Relaxed structures: amorphous Fe64B27Hf9

A learned potential made each cell by melting and quenching, and DFT then relaxed it at 0 K.

A cell of the glass, with its volume free (B26Fe62Hf9), relaxed in r2SCAN:
97
Lattice="10.2004 0 0 0 10.2004 0 0 0 10.2004" pbc="T T T"
Fe 3.152 0.869 0.108
Fe 9.541 2.036 0.129
B 4.373 7.412 0.089
B 1.531 2.229 0.165
B 7.451 9.88 0.601
Fe 2.911 3.641 0.946
Fe 4.911 2.394 1.04
Fe 0.811 0.509 1.091
Fe 7.227 1.679 1.058
B 1.569 5.189 1.155
Fe 0.273 8.394 1.331
Fe 3.443 6.117 1.393
Fe 5.783 7.542 1.387
Fe 8.122 8.111 1.496
Hf 9.339 5.437 1.679
Hf 2.93 8.862 1.697
Fe 0.703 3.227 1.851
B 4.39 0.682 2.006
B 4.443 4.267 2.027
B 6.963 5.957 1.954
Fe 2.497 1.591 2.249
Fe 8.91 0.165 2.267
Fe 6.124 9.752 2.334
Fe 6.537 3.852 2.363
Fe 8.687 2.655 2.575
Fe 1.251 6.649 2.595
B 0.315 1.607 3.03
Fe 2.447 4.589 3.179
Fe 5.236 5.731 3.185
Fe 5.931 1.709 3.423
B 3.131 6.644 3.352
Fe 4.07 2.938 3.511
Fe 7.071 7.579 3.647
Fe 9.741 7.882 3.61
Fe 4.662 7.997 3.568
Fe 0.976 9.974 3.684
B 7.801 1.109 3.81
Fe 3.673 0.169 3.911
Fe 7.716 5.132 4.03
Fe 9.987 3.849 4.174
B 9.672 5.924 4.227
B 7.614 2.927 4.291
Fe 1.835 2.2 4.413
Fe 2.331 8.198 4.477
Fe 8.444 9.536 4.537
Fe 5.893 9.734 4.722
Fe 1.386 5.985 4.938
Fe 5.692 3.941 5.088
Fe 3.745 6.102 5.207
B 4.096 8.822 5.408
Hf 9.69 1.473 5.589
Fe 8.356 6.981 5.63
Fe 6.878 1.45 5.673
Fe 4.351 1.612 5.766
B 1.101 3.831 5.765
Fe 3.241 3.892 5.785
Fe 5.672 7.195 5.798
B 7.171 8.615 5.767
Fe 2.281 10.146 5.976
Fe 7.863 3.624 6.263
Fe 9.605 5.084 6.251
Hf 0.307 8.422 6.263
Fe 1.976 2.169 6.726
Fe 3.188 7.777 7.019
Fe 8.305 9.757 7.158
B 7.175 7.806 7.285
B 7.989 1.883 7.364
Fe 4.458 5.311 7.363
Fe 6.882 5.605 7.374
Hf 5.539 9.654 7.358
Fe 5.832 2.969 7.485
Hf 1.646 5.51 7.566
Fe 0.01 3.07 7.69
Fe 8.98 6.917 7.964
B 1.806 9.294 7.987
Fe 3.35 0.472 8.053
B 9.165 1.201 8.372
Fe 5.444 7.25 8.53
Fe 1.004 0.943 8.59
Hf 3.326 3.024 8.664
Fe 7.177 0.908 9.071
B 5.02 1.282 9.125
Hf 8.096 3.822 9.091
B 3.472 6.484 9.06
Fe 7.421 8.44 9.239
Fe 3.236 8.556 9.194
B 9.712 5.752 9.46
B 6.01 2.615 9.553
Fe 9.382 9.665 9.702
Fe 0.793 4.14 9.752
B 2.644 5.161 9.806
B 1.483 9.351 9.801
Fe 1.288 6.967 9.945
Hf 5.333 4.975 10.068
Fe 7.575 6.228 10.116
B 9.309 7.367 10.062
Fe 5.301 9.632 10.173

A cell of the glass, with its volume free (B28Fe66Hf9), relaxed in r2SCAN:
103
Lattice="10.3639 0 0 0 10.3639 0 0 0 10.3639" pbc="T T T"
Fe 6.433 0.872 0.058
B 9.716 7.688 0.207
Fe 7.63 8.749 0.223
Fe 9.026 1.913 0.613
Fe 8.047 6.447 0.598
Fe 8.452 4.123 0.716
Fe 0.723 3.219 0.796
Fe 9.93 9.789 0.829
Fe 5.311 9.238 0.874
B 2.794 3.255 1.05
B 1.616 10.216 1.07
Fe 1.479 7.876 1.223
Fe 6.231 2.98 1.277
Fe 4.155 6.943 1.322
B 0.396 1.176 1.393
B 6.285 7.428 1.414
Fe 2.037 5.308 1.496
Fe 6.075 5.361 1.548
B 7.964 2.618 2.095
Fe 9.905 5.572 2.059
Fe 2.213 1.523 2.238
Fe 3.169 9.333 2.2
Fe 8.119 0.402 2.344
Fe 9.723 8.047 2.35
Fe 4.008 4.244 2.503
B 2.034 3.545 2.596
Hf 4.942 1.111 2.692
B 1.028 6.627 2.913
Fe 7.854 4.635 3.047
Fe 7.649 7.3 3.027
Hf 10.081 2.862 3.089
Fe 5.368 8.509 3.09
Fe 0.51 10.215 3.073
B 5.909 4.009 3.282
Fe 3.1 6.76 3.306
Fe 7.139 2.306 3.844
Fe 5.676 6.191 3.782
Fe 1.413 4.883 4.13
Fe 1.328 8.191 4.189
B 1.328 1.301 4.271
Fe 2.852 2.676 4.367
B 5.06 3.061 4.41
Fe 9.797 6.414 4.377
Fe 6.952 10.136 4.414
Fe 2.959 10.262 4.444
Fe 9.147 9.021 4.542
B 7.81 5.899 4.642
B 4.966 9.817 4.58
Fe 9.295 1.16 4.843
Fe 3.91 4.915 4.792
Fe 4.115 8.02 5.16
Fe 8.906 3.986 5.279
Fe 4.833 1.252 5.372
Fe 6.493 4.514 5.447
Fe 6.997 7.643 5.52
Fe 0.664 2.74 5.656
Fe 0.939 10.215 5.672
Fe 2.31 6.431 5.79
B 2.339 4.054 5.941
B 2.35 8.751 5.996
B 7.793 9.624 6.276
Hf 7.128 1.886 6.383
Fe 4.506 3.305 6.412
Fe 4.947 6.092 6.447
Fe 8.585 5.997 6.582
Fe 5.698 9.647 6.575
Hf 0.095 7.85 6.713
Fe 9.5 0.158 6.994
Hf 2.596 1.752 7.109
B 7.742 4.112 7.145
B 5.737 7.727 7.323
Fe 9.394 2.735 7.375
B 6.732 6.133 7.404
Hf 0.494 4.854 7.49
Fe 3.614 7.962 7.588
Fe 3.341 4.909 7.684
B 2.061 6.634 7.76
Fe 7.724 8.02 7.902
Fe 1.814 9.688 7.945
Fe 5.222 1.366 8.042
Fe 5.9 4.206 8.091
B 3.818 10.109 8.063
Fe 7.532 0.045 8.308
B 4.112 3.083 8.595
Fe 8.197 5.188 8.838
B 9.412 6.913 8.88
Fe 5.492 9.343 8.915
Fe 9.636 9.145 8.955
Fe 7.616 2.678 9.057
Hf 0.313 1.274 9.164
Fe 1.014 7.567 9.165
Fe 2.159 3.649 9.413
B 9.71 3.553 9.45
Hf 5.563 6.676 9.466
B 5.548 2.728 9.65
Fe 2.737 6.156 9.704
Fe 3.263 8.645 9.939
B 1.242 9.482 9.937
B 6.537 4.395 10.085
Fe 0.115 5.49 10.141
B 8.418 0.242 10.15
Hf 3.523 1.121 10.167
Fe 4.316 4.332 10.355

A cell of the glass, with its volume free (B26Fe62Hf9), relaxed in r2SCAN:
97
Lattice="10.165 0 0 0 10.165 0 0 0 10.165" pbc="T T T"
Fe 2.84 4.055 0.025
Fe 2.597 1.335 0.052
Fe 8.065 2.668 0.087
Fe 4.948 0.332 0.329
Fe 0.549 3.557 0.476
B 5.938 7.407 0.532
Fe 3.972 8.194 0.591
Fe 1.778 9.094 0.611
B 6.755 5.864 0.806
Fe 2.645 6.23 0.755
Fe 9.484 9.103 0.771
B 6.396 1.88 1.061
Fe 8.494 4.727 1.245
Fe 6.063 4.031 1.44
B 4.718 2.155 1.625
B 2.451 2.732 1.572
Fe 8.438 0.875 1.693
Fe 7.642 7.474 1.703
B 9.298 2.76 1.777
Fe 0.847 1.431 1.936
B 1.812 4.496 1.866
Hf 0.214 6.626 1.86
Fe 3.864 4.148 2.245
B 2.861 7.828 2.288
Fe 5.391 8.676 2.313
B 7.438 9.321 2.347
Fe 4.918 6.31 2.371
Hf 3.268 0.306 2.519
Fe 6.044 0.722 2.736
Fe 7.528 2.902 3.037
Fe 10.163 4.208 2.977
B 10.093 10.162 3.273
Fe 2.258 5.897 3.359
B 5.542 4.523 3.497
Hf 7.671 5.721 3.54
Fe 2.089 3.072 3.598
Fe 9.089 8.372 3.648
Fe 9.651 2.006 3.797
Fe 4.843 2.523 3.782
Fe 1.417 8.476 3.819
Fe 7.997 0.315 4.027
Fe 3.853 7.635 4.199
Fe 6.684 8.3 4.191
Fe 1.548 0.677 4.392
Fe 0.047 6.386 4.375
B 6.531 1.644 4.651
B 1.143 4.628 4.698
Fe 6.588 3.804 5.143
Hf 3.688 4.617 5.226
Hf 4.607 10.062 5.203
Fe 5.766 6.286 5.329
Fe 9.204 4.463 5.389
Fe 3.084 2.014 5.531
B 0.12 8.142 5.529
Fe 0.697 2.8 5.666
Fe 9.807 10.158 5.679
Fe 8.339 2.151 5.898
Fe 8.253 7.456 5.858
Fe 7.172 0.084 6.2
B 7.455 5.509 6.184
Fe 1.948 9.059 6.233
Fe 5.416 2.167 6.391
B 1.521 1.003 6.539
Hf 1.292 6.203 6.535
Fe 3.62 7.334 6.544
Fe 5.783 8.268 6.52
B 7.741 4.02 6.985
B 3.928 3.274 7.206
Fe 5.671 4.557 7.321
B 10.16 1.382 7.353
B 3.795 9.18 7.475
Fe 9.104 5.59 7.612
B 5.062 6.419 7.57
Fe 3.537 1.067 7.657
B 7.258 8.864 7.819
Fe 7.073 2.345 7.965
Hf 9.71 8.371 8.019
Fe 5.709 0.188 8.13
Hf 1.75 3.032 8.052
Fe 9.334 3.199 8.082
Fe 3.356 5.211 8.128
Fe 7.062 6.815 8.138
Fe 8.436 0.5 8.253
Fe 1.556 0.018 8.383
Fe 2.447 7.769 8.696
Fe 5.13 8.138 8.796
Fe 0.937 5.656 9.129
Fe 7.245 4.647 9.178
B 3.537 9.665 9.202
Hf 4.993 2.821 9.344
B 9.325 4.646 9.541
B 6.839 1.052 9.712
Fe 10.133 1.204 9.764
Fe 4.959 5.753 9.779
Fe 8.773 6.685 9.888
B 0.773 7.504 9.93
Fe 7.221 9.015 9.965

A cell of the glass, with its volume free (B28Fe66Hf9), relaxed in r2SCAN:
103
Lattice="10.3881 0 0 0 10.3881 0 0 0 10.3881" pbc="T T T"
Fe 8.6 7.918 0.043
Fe 2.703 4.157 0.105
B 0.467 8.417 0.058
B 8.491 10.138 0.54
B 8.172 5.576 0.584
Fe 1.61 0.031 0.675
B 4.258 2.42 0.757
Hf 0.405 6.144 0.77
Hf 6.984 2.985 0.919
Fe 4.075 0.241 1.021
Fe 6.545 0.377 1.014
Fe 9.814 1.419 0.992
Hf 5.501 8.212 1.077
Fe 0.418 3.527 1.187
B 1.613 8.186 1.259
Fe 6.261 5.616 1.641
Fe 3.106 6.488 1.597
Fe 2.249 2.133 1.722
B 3.179 8.624 1.695
Fe 10.091 9.301 1.703
Fe 4.199 4.099 2.036
B 2.034 4.41 2.112
Fe 8.804 4.333 2.217
Fe 8.504 6.884 2.247
Fe 7.856 9.124 2.277
B 6.3 1.479 2.757
Fe 4.348 1.811 2.92
Fe 2.837 10.141 3.082
Fe 0.696 0.625 3.181
Fe 5.594 9.983 3.247
Hf 8.524 1.174 3.288
Fe 1.341 8.004 3.291
B 2.66 3.313 3.425
Fe 6.354 3.436 3.402
Fe 6.5 7.654 3.572
Fe 0.486 3.108 3.651
Fe 2.657 5.38 3.804
Fe 5.079 5.49 3.817
Fe 7.535 5.512 3.954
Hf 10.282 5.711 4.004
Hf 3.947 7.824 4.156
Fe 9.712 9.288 4.172
B 7.414 9.445 4.281
Fe 8.479 3.451 4.478
Fe 2.339 1.632 4.65
Fe 4.157 3.423 4.839
Fe 4.016 10.272 5.125
Hf 6.24 1.364 5.24
Fe 8.428 7.586 5.198
B 0.269 7.809 5.281
Fe 1.618 9.504 5.36
B 10.015 3.769 5.642
Fe 1.992 6.761 5.574
Fe 6.3 6.503 5.677
Fe 6.288 4.085 5.819
Fe 1.639 4.223 5.77
Fe 5.985 8.939 5.815
Fe 8.211 10.27 5.913
B 4.082 1.643 6.074
Fe 3.959 5.415 6.271
B 2.801 2.699 6.376
Fe 8.301 5.144 6.423
Hf 0.177 1.349 6.597
Fe 8.232 2.465 6.601
Fe 10.247 6.344 6.745
B 4.899 7.29 6.715
Fe 3.33 8.517 6.836
Fe 9.893 9.005 6.819
B 1.298 7.916 7.114
Fe 2.63 0.79 7.219
B 6.841 9.969 7.399
Fe 4.731 3.01 7.508
Fe 4.813 0.09 7.622
Fe 10.306 4.026 7.626
Fe 7.789 7.925 7.599
B 1.356 9.556 7.637
B 8.503 10.223 7.886
Fe 5.962 5.684 7.981
B 3.979 6.731 8.115
Fe 2.398 3.492 8.152
Fe 1.997 5.944 8.183
B 9.296 2.58 8.391
B 3.888 4.965 8.425
Fe 7.221 3.572 8.459
Fe 5.37 8.263 8.486
Fe 0.002 7.609 8.747
B 0.041 5.62 8.844
Fe 8.435 5.932 8.828
B 1.559 0.332 8.907
Fe 10.03 9.963 9.3
Fe 8.273 1.321 9.425
Fe 5.741 1.552 9.368
Fe 7.125 9.57 9.401
Fe 3.274 1.504 9.518
Fe 0.719 2.14 9.468
B 0.888 4.303 9.528
B 6.756 7.108 9.469
Hf 2.81 8.523 9.526
B 5.047 9.94 9.729
Fe 5.002 3.855 9.782
Fe 9.183 3.946 9.956
B 6.74 5.202 9.95
Fe 4.642 6.16 10.067
